Relaxed structures: P63/mmc V2GaC(0001) on Pbcn FeAl3Si2(001)

15 cells of V2GaC(0001) on 3 of FeAl3Si2(001), with [11-20] along [110]; the film is strained by +1.1% and −2.7% in the plane and +0.6% along its normal. The learned potential PET-MAD placed the film on the substrate, for up to three pairs of terminations. DFT then relaxed up to 6 Å on each side of the interface, with the rest of the substrate held and the rest of the film rigid, and the same atoms of each slab alone.

The interface (54 Al, 30 C, 18 Fe, 30 Ga, 36 Si and 60 V atoms), relaxed in r2SCAN+rVV10:
228
Lattice="6.0116 6.0138 0 -12.0232 6.0138 0 0 0 40.32" pbc="T T F"
Al -3.433 3.066 7.392
Al 2.578 3.066 7.392
Al -11.564 6.054 7.386
Al -5.552 6.054 7.386
Al 0.459 6.054 7.386
Al -3.433 9.08 7.392
Al -0.92 2.245 8.656
Al -8.095 5.256 8.661
Al -2.084 5.256 8.661
Al 3.928 5.256 8.661
Al -6.932 8.259 8.656
Al -0.92 8.259 8.656
Si -5.109 4.074 9.05
Si 0.903 4.074 9.05
Si -9.913 7.087 9.047
Si -3.901 7.087 9.047
Si 2.11 7.087 9.047
Si -5.109 10.088 9.05
Fe 0.028 0.127 9.832
Fe -3.026 3.136 9.839
Fe 2.986 3.136 9.839
Fe -5.984 6.141 9.832
Fe 0.028 6.141 9.832
Fe -3.026 9.15 9.839
Si -1.962 1.097 10.697
Si -7.051 4.097 10.696
Si -1.039 4.097 10.696
Si -7.973 7.111 10.697
Si -1.962 7.111 10.697
Si -7.051 10.111 10.696
Al 0.774 2.235 10.902
Al -9.789 5.25 10.902
Al -3.777 5.25 10.902
Al 2.235 5.25 10.902
Al -5.237 8.248 10.902
Al 0.775 8.248 10.902
Al -3.031 2.996 12.166
Al 2.981 2.996 12.166
Al -5.992 5.997 12.163
Al 0.02 5.997 12.163
Al -3.031 9.01 12.166
Al -5.992 12.011 12.163
Al -6.854 3.808 13.441
Al -0.843 3.808 13.441
Al -8.175 6.815 13.441
Al -2.163 6.815 13.441
Al 3.848 6.815 13.441
Al -6.854 9.822 13.441
Si 0.983 1.973 13.609
Si -3.989 4.98 13.609
Si 2.023 4.98 13.609
Si -5.029 7.987 13.609
Si 0.983 7.987 13.609
Si -3.989 10.994 13.609
Fe -3.006 2.938 14.505
Fe -6.012 5.945 14.505
Fe 0 5.945 14.505
Fe -9.017 8.952 14.505
Fe -3.006 8.952 14.505
Fe -6.012 11.959 14.505
Si -0.983 1.973 15.401
Si -8.034 4.98 15.401
Si -2.023 4.98 15.401
Si 3.989 4.98 15.401
Si -6.995 7.987 15.401
Si -0.983 7.987 15.401
Al -5.169 3.793 15.53
Al 0.819 3.856 15.581
Al -9.857 6.83 15.589
Al -3.833 6.824 15.568
Al 2.138 6.792 15.568
Al -5.16 9.839 15.609
Al -2.988 3.004 16.798
Al -6.028 5.994 16.784
Al 2.98 3.065 16.851
Al -11.975 6.049 16.93
Al -0.012 6.11 16.938
Al -2.981 8.988 16.914
Al -6.837 8.278 18.014
Al -0.794 2.312 18.088
Si -5.117 3.916 18.139
Al -8.14 5.212 18.103
Al -2.228 5.222 18.058
Si 0.96 4.101 18.235
Al 3.884 5.261 18.152
Si -4.022 6.996 18.258
Si 2.079 7.02 18.261
Si -9.936 7.076 18.305
Al -0.957 8.15 18.421
Si -5.019 10.082 18.425
Fe -6.066 6.094 19.025
Fe -3.016 3.052 19.056
Fe 3.125 3.142 19.163
Fe -3.032 9.099 19.325
Fe 0.026 0.167 19.41
Fe -0.1 6.054 19.44
Al 1.083 2.483 20.139
Si -7.778 7.188 20.096
Al -5.268 8.11 20.145
Si -6.979 10.195 20.11
Si -1.778 1.402 20.174
Si -6.867 4.2 20.169
Al -4.312 4.957 20.163
Al 2.139 5.208 20.18
Al -9.678 5.341 20.183
Si -2.463 6.988 20.235
Al 1.056 8.14 20.205
Si -1.715 4.378 20.302
V -6.111 6.151 22.044
V 4.315 5.769 22.126
V -2.533 2.609 22.155
V -0.393 4.571 22.242
V -8.942 6.952 22.23
V -6.906 8.919 22.192
V 0.221 1.687 22.273
V -5.34 3.425 22.306
V 2.312 3.703 22.264
V -8.151 4.153 22.262
V -3.181 5.429 22.285
V 1.472 6.558 22.289
V -1.134 7.36 22.251
V -3.973 8.159 22.262
V -5.004 10.97 22.265
C 1.874 2.116 23.348
C -0.9 2.963 23.312
C -3.679 3.804 23.329
C 3.922 4.14 23.301
C -9.351 5.35 23.347
C -4.481 6.579 23.283
C 3.118 6.979 23.295
C -7.31 7.321 23.307
C -5.295 9.335 23.301
C -0.135 0.109 23.368
C -6.526 4.604 23.353
C 1.175 4.933 23.388
C -1.595 5.777 23.373
C 0.364 7.803 23.434
C -2.411 8.551 23.355
V -1.307 1.341 24.444
V -4.884 5.008 24.438
V 2.768 5.359 24.445
V -7.709 5.757 24.441
V -5.692 7.733 24.405
V -8.5 8.536 24.437
V -6.52 10.525 24.44
V -4.036 2.191 24.457
V 0.715 3.33 24.465
V -2.054 4.152 24.457
V -0.028 6.156 24.499
V -10.527 6.541 24.462
V -2.852 6.962 24.467
V -0.868 8.988 24.493
V -3.708 9.753 24.456
Ga 2.352 3.731 26.544
Ga -6.085 6.143 26.547
Ga -4.081 8.128 26.547
Ga -6.879 8.918 26.544
Ga 0.328 1.721 26.555
Ga -2.45 2.543 26.56
Ga -5.251 3.35 26.555
Ga -8.09 4.142 26.557
Ga -0.453 4.532 26.564
Ga -3.265 5.34 26.551
Ga 4.36 5.732 26.553
Ga 1.581 6.551 26.559
Ga -8.888 6.94 26.551
Ga -1.256 7.347 26.563
Ga -4.878 10.932 26.55
V -1.278 1.346 28.646
V -4.083 2.148 28.646
V 0.726 3.351 28.646
V -2.079 4.153 28.646
V -4.885 4.955 28.646
V 2.73 5.356 28.646
V -7.69 5.756 28.646
V -0.075 6.157 28.646
V -10.495 6.558 28.646
V -2.881 6.959 28.646
V -5.686 7.761 28.646
V -8.492 8.563 28.646
V -0.877 8.964 28.646
V -3.682 9.766 28.646
V -6.488 10.568 28.646
C -0.08 0.148 29.76
C 1.924 2.152 29.76
C -0.881 2.954 29.76
C -3.687 3.756 29.76
C 3.928 4.157 29.76
C -6.492 4.558 29.76
C 1.123 4.959 29.76
C -9.297 5.359 29.76
C -1.683 5.76 29.76
C -4.488 6.562 29.76
C 3.126 6.963 29.76
C -7.294 7.364 29.76
C 0.321 7.765 29.76
C -2.484 8.567 29.76
C -5.29 9.369 29.76
V 0.319 1.755 30.869
V -2.487 2.557 30.869
V -5.292 3.359 30.869
V 2.322 3.76 30.869
V -8.098 4.16 30.869
V -0.483 4.561 30.869
V -3.288 5.363 30.869
V 4.326 5.764 30.869
V -6.094 6.165 30.869
V 1.521 6.566 30.869
V -8.899 6.967 30.869
V -1.284 7.368 30.869
V -4.09 8.17 30.869
V -6.895 8.972 30.869
V -4.891 10.976 30.869
Ga -1.278 1.359 32.963
Ga -4.084 2.161 32.963
Ga 0.726 3.363 32.963
Ga -2.08 4.165 32.963
Ga -4.885 4.967 32.963
Ga 2.729 5.368 32.963
Ga -7.691 5.769 32.963
Ga -0.076 6.17 32.963
Ga -10.496 6.571 32.963
Ga -2.881 6.972 32.963
Ga -5.687 7.773 32.963
Ga -8.492 8.575 32.963
Ga -0.878 8.976 32.963
Ga -3.683 9.778 32.963
Ga -6.488 10.58 32.963

The strained slab of P63/mmc V2GaC(0001) alone (30 C, 30 Ga and 60 V atoms), relaxed in r2SCAN+rVV10:
120
Lattice="6.0116 6.0138 0 -12.0232 6.0138 0 0 0 24" pbc="T T F"
V 0.3 1.778 6.663
V -2.505 2.58 6.663
V -5.31 3.381 6.663
V 2.304 3.782 6.663
V -8.116 4.183 6.663
V -0.501 4.584 6.663
V -3.306 5.386 6.663
V 4.308 5.787 6.663
V -6.112 6.188 6.663
V 1.503 6.589 6.663
V -8.917 6.99 6.663
V -1.303 7.391 6.663
V -4.108 8.192 6.663
V -6.914 8.994 6.663
V -4.91 10.999 6.663
C -0.094 0.167 7.697
C 1.91 2.171 7.697
C -0.896 2.973 7.697
C -3.701 3.775 7.697
C 3.914 4.176 7.697
C -6.506 4.577 7.697
C 1.108 4.978 7.697
C -9.312 5.378 7.697
C -1.697 5.779 7.697
C -4.503 6.581 7.697
C 3.112 6.982 7.697
C -7.308 7.383 7.697
C 0.307 7.784 7.697
C -2.499 8.586 7.697
C -5.304 9.388 7.697
V -1.291 1.363 8.834
V -4.097 2.165 8.834
V 0.713 3.368 8.834
V -2.093 4.17 8.834
V -4.898 4.971 8.834
V 2.717 5.372 8.834
V -7.704 5.773 8.834
V -0.089 6.174 8.834
V -10.509 6.575 8.834
V -2.894 6.976 8.834
V -5.7 7.778 8.834
V -8.505 8.58 8.834
V -0.89 8.98 8.834
V -3.696 9.782 8.834
V -6.501 10.584 8.834
Ga 0.324 1.749 10.943
Ga -2.481 2.551 10.943
Ga -5.287 3.353 10.943
Ga 2.328 3.754 10.943
Ga -8.092 4.155 10.943
Ga -0.477 4.556 10.943
Ga -3.283 5.357 10.943
Ga 4.332 5.758 10.943
Ga -6.088 6.159 10.943
Ga 1.527 6.56 10.943
Ga -8.893 6.961 10.943
Ga -1.279 7.362 10.943
Ga -4.084 8.164 10.943
Ga -6.89 8.966 10.943
Ga -4.886 10.97 10.943
V -1.294 1.364 13.03
V -4.099 2.165 13.03
V 0.71 3.368 13.03
V -2.096 4.17 13.03
V -4.901 4.972 13.03
V 2.714 5.373 13.03
V -7.706 5.774 13.03
V -0.092 6.175 13.03
V -10.512 6.575 13.03
V -2.897 6.976 13.03
V -5.703 7.778 13.03
V -8.508 8.58 13.03
V -0.893 8.981 13.03
V -3.699 9.783 13.03
V -6.504 10.585 13.03
C -0.096 0.165 14.143
C 1.908 2.169 14.143
C -0.898 2.971 14.143
C -3.703 3.773 14.143
C 3.912 4.174 14.143
C -6.508 4.575 14.143
C 1.106 4.976 14.143
C -9.314 5.377 14.143
C -1.699 5.778 14.143
C -4.505 6.579 14.143
C 3.11 6.98 14.143
C -7.31 7.381 14.143
C 0.305 7.782 14.143
C -2.501 8.584 14.143
C -5.306 9.386 14.143
V 0.302 1.772 15.252
V -2.503 2.574 15.252
V -5.309 3.376 15.252
V 2.306 3.777 15.252
V -8.114 4.178 15.252
V -0.499 4.579 15.252
V -3.305 5.38 15.252
V 4.31 5.781 15.252
V -6.11 6.182 15.252
V 1.505 6.583 15.252
V -8.916 6.984 15.252
V -1.301 7.385 15.252
V -4.106 8.187 15.252
V -6.912 8.989 15.252
V -4.908 10.993 15.252
Ga -1.295 1.376 17.347
Ga -4.1 2.178 17.347
Ga 0.709 3.381 17.347
Ga -2.096 4.182 17.347
Ga -4.902 4.984 17.347
Ga 2.713 5.385 17.347
Ga -7.707 5.786 17.347
Ga -0.092 6.187 17.347
Ga -10.512 6.588 17.347
Ga -2.898 6.989 17.347
Ga -5.703 7.791 17.347
Ga -8.508 8.592 17.347
Ga -0.894 8.993 17.347
Ga -3.699 9.795 17.347
Ga -6.505 10.597 17.347

The interface (54 Al, 30 C, 18 Fe, 30 Ga, 36 Si and 60 V atoms), relaxed in r2SCAN+rVV10:
228
Lattice="6.0116 6.0138 0 -12.0232 6.0138 0 0 0 40.32" pbc="T T F"
Al -3.277 3.013 7.201
Al 2.734 3.013 7.201
Al -3.277 9.027 7.201
Al -0.86 2.199 8.421
Al -8.082 5.255 8.441
Al -2.071 5.255 8.441
Al 3.941 5.255 8.441
Al -6.872 8.213 8.421
Al -0.86 8.213 8.421
Si -5.095 4.112 8.742
Si 0.917 4.112 8.742
Si -9.994 7.021 8.692
Si -3.983 7.021 8.692
Si 2.029 7.021 8.692
Si -5.095 10.126 8.742
Fe 0.021 0.113 9.542
Fe -5.99 6.127 9.542
Fe 0.021 6.127 9.542
Fe -3.004 3.127 9.612
Fe 3.007 3.127 9.612
Fe -3.004 9.141 9.612
Si -2.005 1.086 10.401
Si -7.019 4.065 10.422
Si -1.008 4.065 10.422
Si -8.017 7.1 10.401
Si -2.005 7.1 10.401
Si -7.019 10.079 10.422
Al 0.827 2.229 10.588
Al -9.796 5.239 10.627
Al -3.785 5.239 10.627
Al 2.227 5.239 10.627
Al -5.185 8.243 10.588
Al 0.827 8.243 10.588
Al -3.024 2.997 11.9
Al 2.987 2.997 11.9
Al -6.008 6.006 11.869
Al 0.003 6.006 11.869
Al -3.024 9.011 11.9
Al -6.008 12.02 11.869
Al -6.854 3.808 13.163
Al -0.843 3.808 13.163
Al -8.175 6.815 13.163
Al -2.163 6.815 13.163
Al 3.848 6.815 13.163
Al -6.854 9.822 13.163
Si 0.983 1.973 13.331
Si -3.989 4.98 13.331
Si 2.023 4.98 13.331
Si -5.029 7.987 13.331
Si 0.983 7.987 13.331
Si -3.989 10.994 13.331
Fe -3.006 2.938 14.227
Fe -6.012 5.945 14.227
Fe 0 5.945 14.227
Fe -9.017 8.952 14.227
Fe -3.006 8.952 14.227
Fe -6.012 11.959 14.227
Si -0.983 1.973 15.124
Si -8.034 4.98 15.124
Si -2.023 4.98 15.124
Si 3.989 4.98 15.124
Si -6.995 7.987 15.124
Si -0.983 7.987 15.124
Al -5.169 3.808 15.292
Al 0.843 3.808 15.292
Al -9.86 6.815 15.292
Al -3.848 6.815 15.292
Al 2.163 6.815 15.292
Al -5.169 9.822 15.292
Al -6.054 6.093 16.515
Al -2.979 9.042 16.523
Al 0.009 0.014 16.617
Al -2.974 3.024 16.567
Al 2.965 3.022 16.633
Al 0.063 6.01 16.625
Si -4.876 4.33 17.85
Al 3.863 5.204 17.944
Al -8.204 5.259 17.853
Al -0.965 8.063 17.866
Si 2.094 7.022 17.997
Al -6.92 8.175 17.972
Si -4.98 9.958 17.98
Al -1.621 4.686 18.147
Si -9.991 6.996 18.124
Al -1.065 1.969 18.211
Si 0.929 3.937 18.198
Si -4.414 7.502 18.186
Fe -3.319 3.197 18.85
Fe -6.069 5.968 18.782
Fe -2.868 9.159 18.753
Fe 3.038 3.085 19.003
Fe 0.075 6.189 19.024
Fe -5.986 11.872 18.959
Al -10.072 5.061 20.149
Si -7.123 10.051 20.081
Al 0.972 1.998 20.237
Al -7.387 4.389 20.238
Al 2.288 5.048 20.185
Al -8.11 7.139 20.158
Si -4.82 4.353 20.307
Al 1.48 7.747 20.326
Si -1.186 7.788 20.351
Al -2.529 5.548 20.486
Al -1.888 2.947 20.615
Si 4.688 6.49 20.577
Al -3.67 8.345 20.622
Si -0.111 4.75 20.698
Si -5.54 6.727 20.705
V -5.946 10.98 22.341
V -6.278 3.315 22.425
V -7.92 8.969 22.39
V 1.285 3.762 22.471
V -4.305 5.368 22.545
V 3.299 5.799 22.499
V -7.123 6.138 22.526
V 0.488 6.538 22.486
V -9.886 6.921 22.458
V -3.102 10.142 22.501
V -0.704 1.748 22.566
V -3.523 2.584 22.618
V -2.29 7.32 22.575
V -5.116 8.134 22.577
V -1.506 4.527 22.661
C 2.51 2.533 23.534
C 4.503 4.555 23.533
C 0.512 0.524 23.563
C -5.924 4.94 23.618
C 1.69 5.358 23.607
C -8.733 5.735 23.61
C -6.757 7.774 23.597
C 0.877 8.151 23.648
C -1.894 8.955 23.612
C -4.736 9.788 23.576
C -2.316 1.351 23.659
C -0.273 3.344 23.685
C -3.135 4.162 23.72
C -1.095 6.158 23.692
C -3.924 6.966 23.686
V 0.932 2.13 24.712
V 2.903 4.137 24.671
V -7.532 4.546 24.724
V -10.351 5.354 24.695
V 4.92 6.132 24.706
V 2.085 6.944 24.748
V -8.343 7.367 24.699
V -3.522 8.589 24.748
V -6.349 9.397 24.686
V -1.899 2.932 24.797
V -4.76 3.759 24.765
V 0.121 4.957 24.771
V -2.728 5.769 24.794
V -5.554 6.567 24.759
V -0.71 7.78 24.755
Ga -0.702 1.742 26.834
Ga -3.543 2.563 26.845
Ga -6.353 3.378 26.85
Ga 1.306 3.752 26.83
Ga -4.353 5.382 26.849
Ga 3.288 5.757 26.821
Ga -7.157 6.18 26.831
Ga 0.476 6.584 26.847
Ga -9.94 6.967 26.825
Ga -2.34 7.399 26.846
Ga -5.154 8.202 26.825
Ga -7.948 8.989 26.815
Ga -3.14 10.198 26.83
Ga -5.94 10.982 26.823
Ga -1.515 4.573 26.853
V 0.891 2.149 28.929
V -1.915 2.95 28.929
V -4.72 3.752 28.929
V 2.895 4.153 28.929
V -7.525 4.554 28.929
V 0.089 4.955 28.929
V -10.331 5.356 28.929
V -2.716 5.757 28.929
V 4.899 6.158 28.929
V -5.522 6.559 28.929
V 2.093 6.96 28.929
V -8.327 7.361 28.929
V -0.712 7.762 28.929
V -3.518 8.563 28.929
V -6.323 9.365 28.929
C 0.494 0.541 30.043
C -2.312 1.343 30.043
C 2.498 2.545 30.043
C -0.308 3.347 30.043
C -3.113 4.149 30.043
C 4.502 4.55 30.043
C -5.918 4.951 30.043
C 1.696 5.352 30.043
C -8.724 5.753 30.043
C -1.109 6.154 30.043
C -3.915 6.955 30.043
C -6.72 7.757 30.043
C 0.895 8.158 30.043
C -1.911 8.96 30.043
C -4.716 9.762 30.043
V -0.705 1.741 31.151
V -3.51 2.543 31.151
V -6.315 3.345 31.151
V 1.299 3.746 31.151
V -1.506 4.547 31.151
V -4.311 5.349 31.151
V 3.303 5.75 31.151
V -7.117 6.151 31.151
V 0.498 6.552 31.151
V -9.922 6.953 31.151
V -2.308 7.354 31.151
V -5.113 8.156 31.151
V -7.918 8.957 31.151
V -3.109 10.16 31.151
V -5.915 10.962 31.151
Ga 0.903 2.148 33.246
Ga -1.902 2.95 33.246
Ga -4.708 3.752 33.246
Ga 2.907 4.153 33.246
Ga -7.513 4.553 33.246
Ga 0.102 4.954 33.246
Ga -10.319 5.355 33.246
Ga -2.704 5.756 33.246
Ga 4.911 6.157 33.246
Ga -5.509 6.558 33.246
Ga 2.106 6.959 33.246
Ga -8.315 7.36 33.246
Ga -0.7 7.761 33.246
Ga -3.505 8.563 33.246
Ga -6.311 9.364 33.246

The interface (54 Al, 30 C, 18 Fe, 30 Ga, 36 Si and 60 V atoms), relaxed in r2SCAN+rVV10:
228
Lattice="6.0116 6.0138 0 -12.0232 6.0138 0 0 0 38.4" pbc="T T F"
Al -0.895 2.239 6.636
Al -8.126 5.245 6.641
Al -2.114 5.245 6.641
Al 3.898 5.245 6.641
Al -6.907 8.252 6.636
Al -0.895 8.252 6.636
Si -5.08 4.057 6.912
Si 0.932 4.057 6.912
Si -9.948 7.061 6.905
Si -3.937 7.061 6.905
Si 2.075 7.061 6.905
Si -5.08 10.071 6.912
Fe 0.033 0.107 7.683
Fe -3.033 3.115 7.683
Fe 2.979 3.115 7.683
Fe -5.979 6.121 7.683
Fe 0.033 6.121 7.683
Fe -3.033 9.128 7.683
Si -1.998 1.059 8.57
Si -7.019 4.059 8.569
Si -1.007 4.059 8.569
Si -8.009 7.072 8.57
Si -1.998 7.072 8.57
Si -7.019 10.073 8.569
Al 0.799 2.217 8.761
Al -9.814 5.23 8.763
Al -3.803 5.23 8.763
Al 2.209 5.23 8.763
Al -5.213 8.231 8.761
Al 0.799 8.231 8.761
Al -3.009 2.993 10.005
Al -6.012 5.995 10.005
Al 0 5.995 10.005
Al -9.021 9.007 10.005
Al -3.009 9.007 10.005
Al -6.012 12.009 10.005
Al -6.854 3.808 11.282
Al -0.843 3.808 11.282
Al -8.175 6.815 11.282
Al -2.163 6.815 11.282
Al 3.848 6.815 11.282
Al -6.854 9.822 11.282
Si 0.983 1.973 11.45
Si -3.989 4.98 11.45
Si 2.023 4.98 11.45
Si -5.029 7.987 11.45
Si 0.983 7.987 11.45
Si -3.989 10.994 11.45
Fe -3.006 2.938 12.346
Fe -6.012 5.945 12.346
Fe 0 5.945 12.346
Fe -9.017 8.952 12.346
Fe -3.006 8.952 12.346
Fe -6.012 11.959 12.346
Si -0.983 1.973 13.242
Si -8.034 4.98 13.242
Si -2.023 4.98 13.242
Si 3.989 4.98 13.242
Si -6.995 7.987 13.242
Si -0.983 7.987 13.242
Al -5.169 3.808 13.41
Al 0.843 3.808 13.41
Al -9.86 6.815 13.41
Al -3.848 6.815 13.41
Al 2.163 6.815 13.41
Al -5.169 9.822 13.41
Al -6.057 11.909 14.638
Al -9.087 8.949 14.662
Al -2.935 9.002 14.7
Al -2.983 3.203 14.798
Al -5.979 6.03 14.762
Al -0.137 6.051 14.758
Al 0.154 2.386 15.559
Al 3.518 5.287 15.731
Al -6.937 8.183 16.006
Al -0.624 8.567 16.018
Al -8.205 5.259 16.052
Si 1.856 7.222 16.1
Si -4.888 10.121 16.125
Si -9.869 7.053 16.256
Si -4.976 4.313 16.36
Si -4.447 7.426 16.521
Al -1.392 4.429 16.6
Si 1.176 4.344 16.677
Si -1.812 1.438 16.833
Fe 0.027 0.233 16.858
Fe 3.075 3.174 16.919
Fe -2.96 9.245 16.986
Fe -3.191 3.076 17.149
Fe -6.307 6.21 17.145
Fe 0.045 6.274 17.107
Si -2.19 6.98 17.096
Si -6.925 10.254 17.372
Al 1.048 2.049 18.514
Al -10.275 5.151 18.525
Si -7.392 4.413 18.554
Si -8.406 7.409 18.645
Al 2.058 6.997 18.741
Al -4.708 3.66 18.907
Al 2.883 4.183 18.949
Al -2.631 5.335 18.915
Al -6.171 8.561 18.868
Al -1.757 2.88 19.027
Al 5.023 6.229 18.995
Al -5.094 6.272 19.033
Al -0.682 7.682 18.955
Al -3.4 8.383 19.037
Si 0.087 4.966 19.073
V -9.874 6.863 20.837
V -7.072 6.075 20.875
V -5.861 10.819 20.935
V -0.657 1.675 21.035
V -6.293 3.272 20.961
V 1.292 3.691 20.963
V 3.335 5.706 20.957
V -7.886 8.819 20.964
V -3.045 10.089 20.957
V -3.481 2.466 21.06
V -1.446 4.486 21.075
V -4.231 5.215 21.084
V 0.545 6.488 21.061
V -2.254 7.239 21.067
V -5.021 8.022 21.052
C -8.678 5.687 22.016
C -11.472 6.441 22.029
C -9.501 8.457 22.03
C -7.487 10.465 22.039
C -2.263 1.258 22.126
C -0.257 3.269 22.148
C -5.894 4.87 22.09
C 1.746 5.264 22.106
C -6.68 7.654 22.082
C 0.921 8.099 22.147
C -1.873 8.882 22.103
C -4.657 9.673 22.083
C -3.056 4.05 22.196
C -1.048 6.077 22.189
C -3.86 6.844 22.182
V 0.96 2.029 23.187
V 2.944 4.049 23.174
V -7.501 4.491 23.192
V -10.287 5.284 23.162
V 4.952 6.043 23.189
V -5.51 6.462 23.227
V 2.147 6.864 23.245
V -8.297 7.259 23.17
V -3.475 8.497 23.236
V -6.287 9.28 23.188
V -1.857 2.849 23.263
V -4.703 3.669 23.261
V 0.154 4.862 23.262
V -2.667 5.667 23.292
V -0.676 7.707 23.255
Ga -0.668 1.655 25.315
Ga -3.497 2.478 25.332
Ga -6.321 3.308 25.329
Ga 1.339 3.66 25.312
Ga -1.471 4.472 25.341
Ga -4.308 5.293 25.335
Ga 3.33 5.672 25.309
Ga -7.12 6.095 25.31
Ga 0.519 6.499 25.33
Ga -9.9 6.882 25.303
Ga -2.295 7.307 25.337
Ga -5.108 8.102 25.313
Ga -7.903 8.891 25.297
Ga -3.101 10.12 25.309
Ga -5.889 10.897 25.301
V 0.932 2.06 27.413
V -1.873 2.862 27.413
V -4.678 3.664 27.413
V 2.936 4.065 27.413
V -7.484 4.466 27.413
V 0.131 4.867 27.413
V -10.289 5.268 27.413
V -2.675 5.669 27.413
V 4.94 6.07 27.413
V -5.48 6.471 27.413
V 2.135 6.872 27.413
V -8.285 7.272 27.413
V -0.671 7.673 27.413
V -3.476 8.475 27.413
V -6.282 9.277 27.413
C -2.27 1.254 28.526
C -0.266 3.259 28.526
C -3.071 4.061 28.526
C -5.877 4.863 28.526
C 1.738 5.263 28.526
C -8.682 5.664 28.526
C -1.067 6.065 28.526
C -11.488 6.466 28.526
C -3.873 6.867 28.526
C -6.678 7.669 28.526
C 0.936 8.07 28.526
C -9.484 8.471 28.526
C -1.869 8.872 28.526
C -4.675 9.674 28.526
C -7.48 10.475 28.526
V -0.663 1.653 29.635
V -3.468 2.455 29.635
V -6.274 3.256 29.635
V 1.341 3.657 29.635
V -1.465 4.459 29.635
V -4.27 5.261 29.635
V 3.345 5.662 29.635
V -7.075 6.063 29.635
V 0.539 6.464 29.635
V -9.881 6.865 29.635
V -2.266 7.266 29.635
V -5.072 8.067 29.635
V -7.877 8.869 29.635
V -3.068 10.072 29.635
V -5.873 10.874 29.635
Ga 0.945 2.06 31.73
Ga -1.861 2.862 31.73
Ga -4.666 3.663 31.73
Ga 2.949 4.064 31.73
Ga -7.471 4.465 31.73
Ga 0.143 4.866 31.73
Ga -10.277 5.267 31.73
Ga -2.662 5.668 31.73
Ga 4.952 6.069 31.73
Ga -5.468 6.47 31.73
Ga 2.147 6.871 31.73
Ga -8.273 7.272 31.73
Ga -0.658 7.673 31.73
Ga -3.464 8.475 31.73
Ga -6.269 9.276 31.73
